RbKSnCl6 (I-4)

RbKSnCl6 was built from K2ZrCl6 (I4/m; itself a constructed crystal) by replacing 50% of the K by Rb in an ordered pattern, then replacing Zr by Sn.

Method
The geometry is from r2SCAN (our DFT code, 500 eV cutoff) under symmetry constraints. Values from the hybrid HSE06 (our DFT code) and PBEsol (our DFT code) follow a separate relaxation.

Computing times, on virtual CPUs of a shared AMD EPYC server
Method | k-points | One run
r2SCAN (our DFT code) | 5×5×5 | 70 s on 1 CPU
PBEsol (our DFT code) | 5×5×5 | 29 s on 1 CPU
LAK (VASP) | 5×5×5 | not given
HSE06 (our DFT code) | 3×3×3 | 66 s on 1 CPU
RS-DDH+SOC (our DFT code) | 3×3×3 | 2.8 min on 4 CPUs
One run is the wall time to compute the 9-atom cell from scratch, at fixed geometry with those k-points, plus any analysis of its bands, orbitals and charges, which differs between methods. One run of RS-DDH+SOC (our DFT code) leaves out the run for its permittivity. Semilocal runs correct the energies, forces and stresses of HSE06 (our DFT code) for a coarse k-mesh, and a single run's time leaves them out.

Properties
Band gap (eV): r2SCAN gives 3.13, HSE06 gives 4.23, PBEsol gives 2.60
Formation energy (eV/atom): r2SCAN gives −1.738, HSE06 gives −1.585, PBEsol gives −1.547
Volume per atom (Å³): r2SCAN gives 28.77, HSE06 gives 30.32, PBEsol gives 28.25
Bulk modulus (GPa): r2SCAN gives 14, HSE06 gives 9, PBEsol gives 12
Harmonic-mean electron mass (m_e): r2SCAN gives 0.579, HSE06 gives 0.631, PBEsol gives 0.561
Mean electronic permittivity: PBEsol gives 2.94

In r2SCAN the gap is nearly direct; the valence edge is mainly Cl p; the conduction edge is mainly Cl p and Sn s. HLE16 in the program VASP disagrees on the harmonic-mean electron mass, giving 0.938 m_e. The hybrid RS-DDH+SOC in our DFT code disagrees on the band gap, giving 5.57 eV.

Stability
At 0 K, PBEsol finds a vibration that is very soft or unstable.

Structure
data_RbKSnCl6
_symmetry_space_group_name_H-M 'I-4'
_symmetry_Int_Tables_number 82
_cell_length_a 7.099
_cell_length_b 7.099
_cell_length_c 10.275
_cell_angle_alpha 90
_cell_angle_beta 90
_cell_angle_gamma 90
loop_
_atom_site_label
_atom_site_fract_x
_atom_site_fract_y
_atom_site_fract_z
Cl1 0 0 0.2387
Cl2 0.7292 0.2129 0.0032
Rb1 0 0.5 0.25
K1 0.5 0 0.25
Sn1 0 0 0

Sn has 6 Cl at 2.45 Å.